Relaxed structures: Tc3Sc on amorphous SiO2

The learned potential PET-MAD made the oxide and the electrode by melting and quenching. DFT then relaxed the atoms toward forces of 0.1 eV/Å.

A periodic stack of oxide and electrode (O68Sc18Si34Tc53), relaxed in r2SCAN:
173
Lattice="10.5 0 0 0 10.5 0 0 0 25.7116" pbc="T T T"
O 1.253 3.434 0.098
O 3.393 7.953 0.108
Si 1.82 7.569 0.323
O 5.992 8.201 0.346
O 8.45 9.315 0.422
O 1.427 5.999 0.509
O 7.977 3.507 0.552
Si 4.564 8.957 0.599
Si 2.47 2.754 0.894
O 5.949 1.887 1.148
Si 7.361 8.405 1.194
O 8.086 6.968 1.512
O 1.297 8.534 1.498
O 1.835 1.522 1.713
Si 7.337 2.529 1.706
O 3.182 3.768 1.929
O 8.366 1.326 2.085
O 4.356 9.245 2.185
O 6.899 8.997 2.638
O 10.017 9.711 2.896
Si 8.291 6.533 3.038
Si 1.031 9.051 3.028
O 6.973 3.38 3.067
Si 9.262 0.613 3.257
Si 1.509 1.389 3.3
Si 5.464 9.434 3.345
Si 3.141 3.85 3.546
O 9.165 5.189 3.461
O 10.448 1.65 3.62
O 1.888 10.333 3.602
O 5.776 0.482 3.772
O 6.853 6.444 3.825
O 2.626 5.328 3.885
O 1.5 7.793 3.933
O 9.245 7.468 4.019
O 2.277 2.574 4.093
O 4.597 3.542 4.143
Si 6.144 3.477 4.461
O 8.326 0.414 4.561
O 4.978 8.697 4.684
Si 9.649 6.063 4.82
Si 1.996 6.509 4.822
Si 6.81 0.685 5.017
O 0.6 5.839 5.38
Si 6.953 6.193 5.44
O 6.623 2.255 5.456
O 6.351 4.672 5.585
O 8.488 5.933 5.948
O 2.98 6.839 6.006
O 6.387 10.203 6.221
O 6.277 7.347 6.325
Si 5.31 8.812 6.346
Sc 6.909 3.678 7.7
Tc 5.236 0.766 8.018
Tc 2.807 7.013 7.958
Sc 2.553 1.582 8.139
Tc 4.324 9.023 8.524
Tc 6.278 7.015 8.571
Tc 10.027 9.782 8.6
Tc 1.056 4.642 8.75
Tc 0.672 7.185 8.861
Tc 10.186 2.482 9.079
Tc 1.874 9.471 9.089
Tc 3.607 5.043 9.306
Tc 7.963 8.542 9.358
Tc 4.946 2.637 9.483
Tc 9.12 4.824 9.514
Tc 6.557 0.021 9.841
Tc 7.506 2.634 9.982
Tc 6.084 5.081 10.015
Tc 8.903 0.482 10.381
Tc 1.095 0.835 10.424
Tc 2.272 3.161 10.461
Tc 5.102 7.598 10.592
Tc 8.154 6.62 10.781
Sc 3.975 0.254 10.955
Tc 0.843 5.7 10.994
Tc 2.516 7.938 11.005
Sc 10.248 8.522 11.238
Tc 10.144 3.112 11.441
Tc 3.507 5.745 11.646
Tc 7.813 4.315 11.915
Sc 7.099 9.087 12.14
Sc 4.738 3.275 12.31
Sc 7.339 1.57 12.539
Tc 10.105 0.726 12.675
Tc 6.012 6.011 12.664
Tc 2.1 1.73 12.761
Tc 1.904 9.639 12.8
Tc 1.807 4.16 13.006
Tc 9.817 5.573 12.976
Sc 4.382 8.295 13.483
Tc 7.945 7.118 13.636
Sc 1.638 6.878 13.676
Tc 4.214 0.726 13.762
Tc 9.55 3.153 13.942
Tc 7.016 4.031 14.231
Tc 3.934 5.21 14.348
Sc 9.897 8.794 14.268
Tc 6.6 9.676 14.846
Tc 8.607 0.551 14.954
Tc 0.78 1.623 14.954
Tc 6.133 1.81 15.002
Tc 3.287 2.839 15.085
Tc 2.142 9.451 15.247
Tc 1.005 4.262 15.301
Tc 6.057 6.735 15.309
Sc 8.909 5.773 15.788
Tc 3.386 7.011 15.974
Tc 4.284 10.469 16.11
Tc 5.766 4.572 16.271
Tc 1.043 6.967 16.308
Sc 8.73 2.738 16.411
Tc 10.493 9.986 16.439
Tc 8.116 8.374 16.467
Tc 4.855 2.35 16.919
Tc 5.074 8.575 17.187
Sc 1.987 1.405 17.316
Sc 3.149 4.824 17.375
Sc 6.987 0.044 17.474
Sc 2.285 8.885 17.939
Sc 6.506 6.623 18.108
Sc 9.757 7.877 18.274
O 2.338 0.17 19.055
Si 4.728 8.767 19.585
O 7.441 0.606 19.72
O 4.12 4.74 19.917
O 2.567 2.554 20.009
O 9.557 9.258 19.96
O 5.347 7.098 20.097
O 5.226 2.432 20.298
O 5.22 10.285 20.251
Si 2.293 0.988 20.417
Si 6.06 1.093 20.6
Si 3.881 3.283 20.644
Si 8.118 9.866 20.586
O 3.561 8.683 20.914
O 0.801 0.754 21.019
Si 4.733 5.886 20.96
O 7.133 8.781 21.261
Si 10.377 9.982 21.251
O 3.308 0.696 21.649
O 8.975 0.064 21.815
O 5.913 5.14 21.87
O 3.482 6.136 21.993
O 6.74 1.31 22.058
O 0.505 8.77 22.097
O 3.523 3.556 22.21
Si 3.677 9.691 22.197
Si 6.497 8.659 22.785
O 5.166 9.602 22.887
Si 3.294 4.923 23.088
O 5.933 7.232 23.199
O 2.55 9.539 23.393
Si 7.178 1.807 23.539
Si 5.966 5.646 23.453
O 8.102 3.14 23.576
Si 1.016 9.058 23.623
O 7.792 8.9 23.706
O 1.854 4.985 23.803
O 4.564 5.111 24.111
O 5.757 2.016 24.271
O 10.301 9.965 24.267
O 7.218 5.326 24.416
O 8.037 0.811 24.473
O 1.073 7.805 24.607
Si 8.705 9.866 24.628
Si 8.321 4.189 24.816
O 9.823 4.837 24.821
Si 0.927 4.86 25.15
Si 5.006 1.494 25.598
O 3.587 2.252 25.571
O 4.68 10.404 25.59

A periodic stack of oxide and electrode (O68Sc18Si34Tc53), relaxed in r2SCAN:
173
Lattice="10.5 0 0 0 10.5 0 0 0 26.6499" pbc="T T T"
O 3.846 0.604 0.146
O 1.67 6.323 0.44
O 3.017 4.07 0.717
Si 6.993 8.471 0.8
O 5.609 9.298 0.842
O 8.248 9.487 0.938
O 0.023 8.234 1.223
Si 4.502 10.337 1.403
Si 0.873 6.946 1.726
Si 9.608 9.443 1.814
O 10.34 0.382 1.862
O 6.899 7.275 1.919
O 1.944 1.96 2.148
O 3.296 9.521 2.103
Si 2.797 3.367 2.204
O 10.403 5.76 2.31
O 5.183 0.886 2.41
O 10.185 3.036 2.697
Si 0.462 1.584 2.756
O 4.383 7.267 2.894
O 1.824 7.505 2.929
O 4.138 3.101 3.05
O 1.918 4.385 3.109
Si 0.304 4.459 3.21
Si 5.933 7.571 3.184
Si 3.186 8.344 3.216
O 9.123 9.085 3.296
O 6.191 9.175 3.562
Si 4.995 1.858 3.689
O 6.412 2.48 4.175
O 0.434 1.083 4.303
O 9.239 6.94 4.718
O 6.33 7.128 4.72
O 3.349 9.01 4.675
O 10.409 4.674 4.774
Si 9.307 8.533 4.775
O 4.282 1.095 4.967
O 7.769 4.682 5.034
Si 6.514 8.736 5.111
Si 9.122 5.485 5.39
O 0.153 9.134 5.394
Si 7.052 3.261 5.463
Si 0.538 0.206 5.682
O 8.017 9.03 5.662
Si 3.739 10.189 5.829
O 2.079 0.228 6.135
O 8.258 2.37 6.074
O 5.524 9.512 6.086
O 5.816 3.543 6.48
O 10.012 0.649 6.87
O 9.427 5.682 6.978
Si 8.989 1.948 7.542
Sc 4.588 2.187 7.521
Sc 0.823 4.806 7.65
Sc 6.287 9.755 8.031
Tc 2.983 10.117 8.21
Tc 5.903 4.748 8.314
Sc 9.289 7.485 8.476
Sc 8.418 4.621 8.613
Sc 10.49 0.068 9.131
Sc 3.748 6.048 9.244
Tc 1.663 8.098 9.165
Tc 10.366 2.921 9.292
Tc 7.355 1.905 9.435
Tc 6.469 7.114 9.416
Tc 2.498 1.498 9.482
Tc 4.695 8.606 9.906
Tc 4.953 0.773 9.971
Tc 4.741 3.308 10.022
Tc 2.261 3.906 10.062
Tc 0.447 5.591 10.176
Tc 6.565 4.859 10.773
Tc 8.461 6.569 10.991
Tc 0.052 8.131 10.959
Sc 7.605 9.424 10.996
Tc 8.937 1.545 11.197
Sc 2.447 9.726 11.218
Tc 9.129 4.067 11.283
Tc 1.021 1.879 11.502
Tc 2.315 6.564 11.59
Tc 3.522 2.045 12.137
Tc 4.329 4.672 12.237
Sc 6.51 2.356 12.273
Sc 5.341 7.214 12.321
Tc 5.071 10.171 12.273
Tc 10.224 10.309 12.379
Tc 1.659 4.08 12.604
Tc 0.021 5.926 12.832
Sc 7.588 5.144 13.319
Tc 8.755 7.989 13.353
Tc 1.079 8.283 13.362
Tc 7.982 0.452 13.714
Tc 1.966 0.63 13.854
Sc 9.8 2.646 13.876
Tc 3.516 9.16 13.888
Tc 2.694 6.266 14.095
Tc 6.486 9.138 14.056
Tc 3.276 3.432 14.379
Sc 5.111 1.184 14.72
Tc 5.11 5.219 14.812
Tc 10.168 9.979 14.853
Tc 7.129 2.96 15.059
Tc 10.331 6.859 15.222
Tc 0.734 4.349 15.272
Tc 7.348 6.906 15.281
Tc 4.592 7.552 15.617
Tc 8.588 4.883 15.919
Tc 1.817 8.303 15.903
Tc 8.636 1.26 16.219
Tc 3.617 10.347 16.205
Tc 8.393 8.897 16.266
Tc 2.934 2.431 16.456
Tc 1.035 0.624 16.586
Tc 5.934 9.278 16.61
Tc 5.104 3.519 16.679
Sc 2.629 5.519 16.697
Tc 10.449 2.807 16.964
Tc 7.483 3.387 17.438
Tc 0.189 9.059 17.481
Sc 6.145 6.013 17.561
Sc 5.705 1.17 18.054
Sc 3.159 8.81 18.073
Tc 8.243 10.411 18.054
O 0.191 3.581 19.159
O 2.522 2.651 20.069
O 4.964 1.298 20.234
O 6.064 6.074 20.178
Si 0.928 2.528 20.254
O 0.475 0.994 20.435
Si 10.166 4.555 20.427
O 8.554 4.669 20.416
O 0.169 8.729 20.417
O 0.257 6.055 20.706
Si 3.949 2.565 20.761
O 4.714 3.955 20.873
Si 7.557 5.849 20.917
O 8.43 7.206 20.94
Si 10.036 7.43 21.196
Si 0.314 10.136 21.285
O 0.364 3.501 21.474
Si 5.313 5.295 21.509
Si 4.904 0.646 21.793
O 4.193 9.697 21.945
O 9.406 10.167 22.123
O 3.843 1.835 22.232
O 6.783 5.267 22.26
O 1.591 9.949 22.28
O 4.187 5.87 22.502
O 6.284 0.768 22.615
O 10.156 7.803 22.801
Si 2.944 9.44 23.008
Si 9.236 9.066 23.336
O 2.852 7.876 23.427
O 7.772 8.396 23.526
O 0.042 2.053 23.84
Si 3.886 6.701 23.888
O 5.299 7.422 24.236
Si 6.427 0.862 24.253
O 3.295 10.273 24.335
O 7.911 1.427 24.625
Si 6.58 8.323 24.63
O 9.671 9.986 24.623
Si 9.519 1.128 24.787
O 5.136 1.688 24.805
O 6.186 9.877 24.839
O 2.446 2.056 25.15
O 3.271 5.748 25.081
Si 0.918 2.577 25.175
Si 3.69 1.041 25.269
O 1.121 4.162 25.532
O 7.138 7.737 26.017
O 10.306 1.745 26.12
Si 2.297 5.072 26.263

A periodic stack of oxide and electrode (O68Sc18Si34Tc53), relaxed in r2SCAN:
173
Lattice="10.5 0 0 0 10.5 0 0 0 26.9127" pbc="T T T"
Si 2.003 5.305 0.037
O 10.232 2.006 0.276
Si 0.738 9.495 0.283
O 0.438 5.496 0.464
Si 9.873 6.727 0.536
O 0.221 8.066 0.778
O 2.781 4.49 1.232
O 5.348 8.111 1.282
Si 2.866 2.864 1.41
O 0.795 10.481 1.566
Si 0.241 1.501 1.742
O 8.818 6.664 1.765
O 4.185 2.267 2.114
O 1.512 2.403 2.198
O 5.915 0.102 2.364
Si 5.749 8.963 2.597
O 9.482 1.537 2.776
Si 5.16 1.396 3.047
Si 8.334 7.145 3.231
O 7.179 8.318 3.157
O 4.394 8.827 3.505
O 6.104 2.515 3.757
O 7.699 5.83 3.944
O 9.693 7.46 4.142
O 4.339 0.779 4.29
Si 9.312 2.013 4.326
O 9.281 3.644 4.259
O 3.547 4.254 4.733
Si 3.805 9.803 4.68
O 2.188 10.048 4.923
O 0.15 1.434 5.001
Si 8.376 4.784 4.963
O 1.337 5.863 4.991
O 7.942 1.627 5.192
Si 6.583 2.605 5.307
Si 10.485 6.722 5.381
Si 2.798 5.463 5.604
Si 1.432 0.776 5.742
O 7.166 4.059 5.759
O 2.535 1.96 5.898
O 3.631 6.791 5.91
Si 3.571 3.162 5.992
O 9.378 5.602 5.962
O 4.494 9.239 6.008
O 5.146 2.585 6.258
O 0.276 7.555 6.701
O 2.859 4.392 6.938
Si 4.019 8.008 7.029
O 0.847 0.28 7.155
Sc 1.154 8.898 8.013
Sc 9.856 6.058 8.27
Sc 5.37 2.16 8.658
Tc 7.711 3.609 8.656
Sc 0.139 1.543 8.788
Tc 2.224 4.101 9.097
Tc 3.848 8.603 9.214
Sc 5.274 6.282 9.397
Sc 7.699 9.28 9.398
Tc 3.063 2.027 9.964
Tc 7.625 1.556 10.223
Tc 8.235 6.286 10.228
Tc 10.384 7.982 10.245
Tc 2.384 7.191 10.305
Tc 9.226 3.821 10.419
Tc 1.917 10.266 10.371
Tc 0.649 5.327 10.636
Tc 6.431 4.166 10.673
Tc 4.813 10.473 10.675
Tc 9.706 0.481 11.186
Tc 0.965 2.59 11.171
Tc 3.401 4.523 11.234
Tc 5.976 8.254 11.28
Tc 5.028 2.394 11.561
Tc 8.411 8.487 11.965
Tc 6.966 0.183 12.077
Tc 3.212 8.711 12.105
Tc 4.471 6.539 12.241
Tc 6.91 5.918 12.338
Tc 0.519 9.039 12.337
Tc 2.821 0.892 12.42
Tc 9.449 6.249 12.578
Sc 7.827 2.926 12.741
Tc 0.083 4.002 13.085
Sc 1.727 6.437 13.17
Tc 2.718 3.416 13.357
Tc 0.67 1.365 13.549
Tc 9.122 10.359 13.741
Sc 4.945 9.767 13.828
Tc 5.108 1.967 13.996
Tc 5.143 4.558 13.99
Tc 2.085 9.316 14.311
Sc 7.381 7.903 14.386
Tc 10.192 8.073 14.628
Tc 7.829 5.166 14.678
Tc 4.058 7.367 14.769
Tc 7.09 0.491 14.899
Tc 2.99 1.088 15.098
Sc 9.277 2.29 15.229
Tc 10.373 5.473 15.195
Tc 2.955 5.378 15.427
Tc 6.692 3.116 15.58
Tc 1.325 3.053 15.704
Tc 0.69 0.224 15.991
Tc 6.007 5.843 16.16
Tc 1.465 7.522 16.225
Tc 5.764 8.596 16.411
Sc 4.019 3.367 16.552
Tc 3.373 9.35 16.593
Sc 8.836 9.683 16.615
Tc 5.371 0.824 16.699
Tc 8.895 4.154 16.836
Tc 1.172 5.055 17.176
Sc 8.582 6.604 17.268
Tc 7.759 1.316 17.497
Tc 2.621 1.226 17.702
Sc 3.907 6.814 17.698
Sc 10.477 2.322 18.102
Sc 1.184 9.652 18.419
Sc 6.614 3.362 18.482
Tc 4.323 10.447 18.618
Si 8.607 0.848 19.694
O 9.699 2.251 20.124
O 9.79 10.051 20.118
O 5.929 2.819 20.276
O 10.091 7.412 20.563
O 0.214 4.696 20.834
O 4.987 0.306 20.909
O 7.62 0.856 21.039
Si 6.144 1.551 21.187
Si 9.992 3.286 21.317
Si 9.857 8.896 21.267
Si 0.183 6.189 21.493
O 3.29 8.812 21.852
O 1.665 6.691 21.963
O 8.475 8.852 22.06
O 8.701 3.775 22.216
O 0.667 9.081 22.247
Si 4.52 9.826 22.158
O 0.446 2.457 22.338
Si 1.985 8.167 22.593
O 5.84 8.974 22.552
O 5.942 1.908 22.78
O 9.696 6.122 22.797
Si 7.335 8.925 23.174
O 4.014 0.295 23.365
Si 9.069 4.776 23.463
Si 0.25 2.551 23.933
Si 4.914 1.526 23.957
O 7.429 7.607 24.079
O 7.568 10.209 24.123
O 2.255 8.009 24.185
O 10.274 4.066 24.292
O 4.061 2.807 24.448
O 9.613 1.596 24.545
O 7.841 5.111 24.455
O 1.608 2.092 24.627
Si 7.685 6.533 25.232
O 5.608 0.973 25.31
Si 2.755 2.908 25.386
Si 6.936 0.112 25.559
O 2.262 4.43 25.608
Si 2.848 8.078 25.694
O 4.446 8.277 25.651
Si 9.517 1.073 26.061
O 9.051 6.795 26.062
O 10.187 10.1 26.129
O 6.428 6.623 26.258
O 7.954 1.006 26.422
O 6.726 9.258 26.397
O 2.178 9.32 26.488
O 2.602 6.754 26.594
Si 5.708 8.036 26.628
O 2.935 2.222 26.836

A periodic stack of oxide and electrode (O68Sc18Si34Tc53), relaxed in r2SCAN:
173
Lattice="10.5 0 0 0 10.5 0 0 0 26.075" pbc="T T T"
Si 0.953 2.497 0.014
Si 6.83 4.274 0.272
O 5.532 5.211 0.379
O 3.088 8.96 0.437
O 9.98 2.913 0.591
Si 4.066 5.573 0.939
O 6.473 2.889 1.039
O 8.136 4.869 1.007
O 8.293 9.415 1.024
O 1.963 2.494 1.263
O 0.189 5.33 1.317
Si 9.533 4.205 1.455
O 4.13 6.959 1.776
Si 3.02 8.137 1.851
O 3.532 4.441 1.955
O 1.569 7.464 1.986
O 4.354 1.967 2.277
Si 3.055 2.95 2.349
Si 0.341 6.542 2.381
O 9.491 7.433 2.366
Si 8.968 8.959 2.405
Si 5.869 2.485 2.468
O 10.185 9.909 2.902
O 9.398 3.842 3.042
O 6.866 1.404 3.15
O 3.233 9.037 3.159
O 7.725 9.054 3.481
O 5.782 3.725 3.572
O 0.496 5.791 3.828
O 6.982 6.471 3.758
O 2.491 2.948 3.862
Si 10.069 4.554 4.342
Si 6.821 8.024 4.291
Si 10.337 10.44 4.456
O 9.142 1.028 4.576
Si 7.622 1.358 4.587
O 5.325 8.421 4.565
O 1.149 0.873 4.691
Si 3.836 9.115 4.665
O 4.145 0.217 4.864
Si 1.587 2.396 5.101
Si 6.079 3.56 5.149
O 0.312 3.437 5.218
Si 7.528 5.972 5.215
O 7.512 2.83 5.301
O 8.915 5.221 5.287
O 6.719 0.394 5.546
O 10.077 9.226 5.453
O 7.537 7.541 5.792
Si 5.19 0.829 5.903
O 5.037 2.515 5.858
O 6.294 5.039 5.868
O 3.055 8.488 5.893
O 2.203 2.513 6.588
Sc 9.102 8.757 7.132
O 4.867 0.486 7.418
Sc 2.455 8.209 7.822
Sc 3.772 2.275 8.011
Sc 5.498 5.939 7.961
Si 0.689 10.497 7.981
Sc 0.694 2.829 8.278
Sc 7.29 2.648 8.768
Tc 10.445 6.427 8.979
Sc 5.529 9.783 9.03
Tc 2.694 5.45 9.175
Tc 9.234 0.456 9.348
Tc 10.473 8.754 9.583
Tc 7.818 8.262 9.679
Tc 2.112 0.477 9.794
Tc 7.543 5.733 9.928
Tc 5.206 4.217 9.965
Tc 9.116 3.942 10.084
Tc 4.777 7.179 10.209
Tc 2.705 3.136 10.317
Tc 2.081 7.492 10.465
Tc 4.939 1.539 10.57
Tc 0.701 4.873 10.756
Tc 7.4 0.543 10.909
Tc 3.605 9.41 11.104
Sc 10.416 1.874 11.334
Tc 9.343 6.913 11.313
Tc 7.161 2.887 11.602
Tc 3.534 5.424 11.577
Tc 6.614 8.242 11.722
Tc 0.863 9.721 11.826
Tc 2.794 1.314 12.119
Tc 6.23 5.569 12.178
Tc 8.955 9.426 12.169
Tc 4.604 3.224 12.409
Tc 1.857 3.694 12.856
Sc 5.573 0.33 12.983
Sc 1.262 6.82 13.007
Sc 9.293 4.487 13.079
Sc 4.415 7.756 13.163
Tc 8.66 7.278 13.604
Tc 2.597 9.891 13.706
Sc 8.578 1.235 14.012
Tc 0.982 1.442 13.959
Tc 6.452 3.307 14.094
Sc 3.825 5.049 14.464
Tc 10.457 9.324 14.488
Tc 7.012 9.128 14.604
Tc 3.817 1.93 14.728
Tc 6.825 5.955 14.705
Tc 0.985 4.247 15.093
Tc 2.36 7.954 15.319
Tc 10.372 6.381 15.433
Tc 4.455 9.745 15.432
Tc 6.356 1.131 15.791
Tc 8.458 3.92 15.792
Tc 5.067 7.241 15.935
Tc 0.198 2.089 16.229
Tc 1.743 0.087 16.279
Tc 8.441 7.827 16.292
Tc 9.238 10.207 16.415
Tc 2.597 2.971 16.621
Sc 5.504 3.883 16.787
Tc 2.603 5.821 16.901
Tc 8.336 1.858 17.034
Tc 0.504 8.169 17.007
Tc 4.244 1.045 17.077
Tc 7.64 5.728 17.084
Tc 3.199 8.718 17.523
Sc 6.427 9.307 17.531
Sc 0.072 4.629 17.842
Tc 4.458 6.807 18.155
O 6.07 5.153 18.468
Si 2.927 4.191 18.687
Sc 0.512 10.48 18.695
O 1.419 3.842 19.584
O 4.123 4.23 19.926
Si 5.698 4.653 19.975
O 6.699 3.398 20.256
O 9.44 3.64 20.273
O 0.339 1.401 20.425
Si 0.455 3.032 20.613
O 10.101 9.537 20.555
O 8.363 1.345 20.937
Si 8.087 2.931 20.933
O 5.96 5.909 21.004
O 8.066 7.559 20.99
Si 9.648 0.47 21.508
Si 9.241 8.516 21.587
Si 6.912 6.851 21.927
O 0.845 3.372 22.133
O 8.688 9.807 22.381
O 7.965 3.361 22.472
O 10.139 7.576 22.579
O 6.144 8.063 22.697
O 10.47 0.974 22.862
O 7.606 5.928 23.049
O 1.865 5.373 23.341
Si 0.778 4.182 23.514
Si 8.162 4.504 23.567
O 9.751 4.641 23.837
O 2.819 7.686 24.104
Si 5.782 8.829 24.078
O 4.386 9.734 24.067
Si 10.337 7.924 24.168
O 0.654 9.319 24.232
Si 0.079 0.319 24.337
Si 2.118 6.337 24.606
O 7.271 4.032 24.824
O 6.88 9.731 24.795
O 1.321 3.478 24.863
O 8.916 8.136 24.908
O 0.623 6.814 25.035
O 9.15 0.321 25.085
Si 3.726 8.606 25.063
O 5.164 7.79 25.204
O 1.045 1.058 25.388
Si 8.303 9.524 25.489
O 2.986 5.705 25.808

A periodic stack of oxide and electrode (O68Sc18Si34Tc53), relaxed in r2SCAN:
173
Lattice="10.5 0 0 0 10.5 0 0 0 26.9242" pbc="T T T"
O 5.722 5.055 0.032
Si 0.895 6.639 0.312
O 1.599 2.411 0.379
Si 0.621 3.701 0.639
O 7.694 10.073 0.742
O 4.864 8.48 0.853
O 1.057 5.196 1.055
O 1.137 10.39 1.091
O 0.656 7.812 1.414
Si 5.714 5.632 1.523
O 6.999 6.701 1.651
O 10.149 3.251 1.865
O 4.298 6.289 1.983
Si 1.293 9.134 2.125
Si 4.259 7.921 2.243
Si 7.666 10.347 2.313
O 2.82 8.654 2.493
O 6.174 0.5 2.557
O 9.034 0.685 2.677
O 6.41 4.653 2.671
O 9.123 5.438 2.831
Si 7.57 5.816 2.922
Si 9.877 4.067 3.233
O 7.705 9.055 3.302
O 5.23 8.158 3.517
O 0.505 9.656 3.476
Si 10.2 0.547 3.847
Si 5.629 0.969 4.005
O 0.849 1.694 4.104
O 4.335 1.935 4.101
O 0.725 4.286 4.103
O 8.867 3.274 4.206
Si 6.71 8.144 4.217
O 7.315 6.634 4.281
O 6.859 1.807 4.558
Si 1.118 3.022 5.086
O 5.229 10.314 5.057
O 9.243 0.773 5.188
Si 8.286 2.112 5.156
O 2.676 3.27 5.529
Si 3.805 2.097 5.638
O 6.768 8.55 5.787
O 3.075 0.877 6.351
O 0.17 2.99 6.385
Si 5.718 9.649 6.506
O 7.866 2.777 6.61
O 5.07 2.579 6.694
O 6.765 0.443 7.019
Si 6.559 2.073 7.569
Sc 9.467 3.913 7.659
Sc 1.76 7.447 7.998
Sc 2.795 0.132 8.119
Sc 4.019 3.504 8.397
Tc 4.839 8.408 8.446
Tc 10.301 1.04 8.571
Sc 7.061 6.489 8.597
Sc 8.034 10.183 8.641
Tc 3.734 6.222 9.26
Tc 9.945 6.318 9.473
Tc 0.445 9.384 9.515
Tc 1.574 2.483 9.603
Tc 1.57 4.978 9.556
Tc 5.451 0.417 9.704
Tc 7.403 2.466 9.806
Tc 5.801 4.357 10.141
Tc 9.732 3.462 10.242
Tc 3.422 8.898 10.331
Tc 6.42 8.571 10.358
Tc 9.001 8.193 10.594
Tc 3.524 1.539 10.664
Tc 9.764 0.715 10.917
Tc 5.207 6.543 11.132
Sc 1.471 7.296 11.223
Sc 7.951 5.417 11.31
Tc 1.737 10.415 11.443
Tc 7.495 0.211 11.603
Tc 5.749 2.152 11.742
Sc 3.243 4.399 11.713
Tc 0.284 4.782 12.042
Tc 1.087 2.397 12.051
Tc 4.767 9.995 12.136
Sc 8.756 2.709 12.782
Tc 9.907 9.339 12.813
Tc 5.726 4.184 13.092
Tc 9.542 7.014 13.067
Tc 4.298 6.934 13.234
Sc 7.05 8.44 13.153
Tc 2.375 9.029 13.371
Sc 3.48 1.745 13.779
Tc 1.601 6.327 13.76
Tc 0.664 0.721 13.91
Tc 6.376 1.182 14.033
Tc 7.272 5.633 14.152
Tc 1.308 3.554 14.343
Tc 8.558 0.189 14.576
Tc 4.726 9.541 14.594
Tc 3.689 4.816 14.684
Tc 9.804 5.176 14.653
Tc 8.027 2.906 15.156
Tc 0.396 8.141 15.333
Tc 3.192 7.562 15.379
Tc 5.831 7.216 15.481
Tc 8.535 7.62 15.672
Tc 5.423 3.26 15.757
Tc 10.436 1.797 15.892
Tc 6.922 9.603 16.13
Tc 1.543 5.631 16.183
Sc 2.327 10.304 16.17
Tc 5.056 0.876 16.319
Tc 7.754 5.083 16.558
Sc 2.734 3.108 16.92
Tc 10.169 4.024 16.871
Tc 4.354 5.845 17.003
Sc 9.678 9.822 17.044
Sc 7.625 2.095 17.389
Tc 4.593 8.816 17.368
Tc 2.602 7.725 17.734
Sc 10.425 6.605 17.945
Tc 5.985 4.58 18.003
Sc 6.88 7.223 18.247
Si 10.025 3.718 19.153
O 1.358 7.224 19.433
O 6.761 5.65 19.666
O 0.866 3.126 19.955
O 9.033 4.277 20.376
Si 7.81 5.26 20.829
Si 1.795 7.272 20.999
O 2.18 1.055 21.239
O 8.45 6.712 21.221
Si 1.171 2.357 21.342
O 2.407 8.781 21.331
O 2.75 5.995 21.43
O 9.327 9.159 21.49
O 10.217 1.57 21.615
O 0.466 7.089 21.902
O 7.008 4.555 22.039
Si 9.462 7.622 22.101
Si 2.13 10.177 22.129
Si 9.754 0.096 22.207
O 1.854 3.538 22.314
O 4.416 4.142 22.576
Si 2.908 4.81 22.567
O 8.36 0.421 22.943
O 0.658 10.113 22.871
Si 5.96 3.876 23.062
O 6.421 2.296 23.238
O 3.114 10.393 23.398
O 9.126 7.374 23.662
Si 7.695 1.53 23.906
O 2.688 5.636 23.99
O 8.877 2.592 24.29
O 6.141 4.535 24.511
O 2.088 8.297 24.492
Si 2.551 9.846 24.824
Si 2.854 6.925 24.974
O 7.393 0.74 25.296
O 4.408 7.321 25.263
Si 8.972 7.282 25.275
O 1.45 0.346 25.478
O 7.793 6.217 25.639
O 8.785 8.843 25.694
O 6.271 8.993 25.665
Si 9.172 2.83 25.868
Si 6.923 4.863 25.873
O 3.759 9.802 25.886
O 10.351 3.899 26.138
O 10.264 6.753 26.091
Si 7.568 9.828 26.092
Si 4.818 8.614 26.175
O 7.816 3.586 26.403
O 9.802 1.445 26.546
O 2.312 6.705 26.477
Si 0.877 0.996 26.852
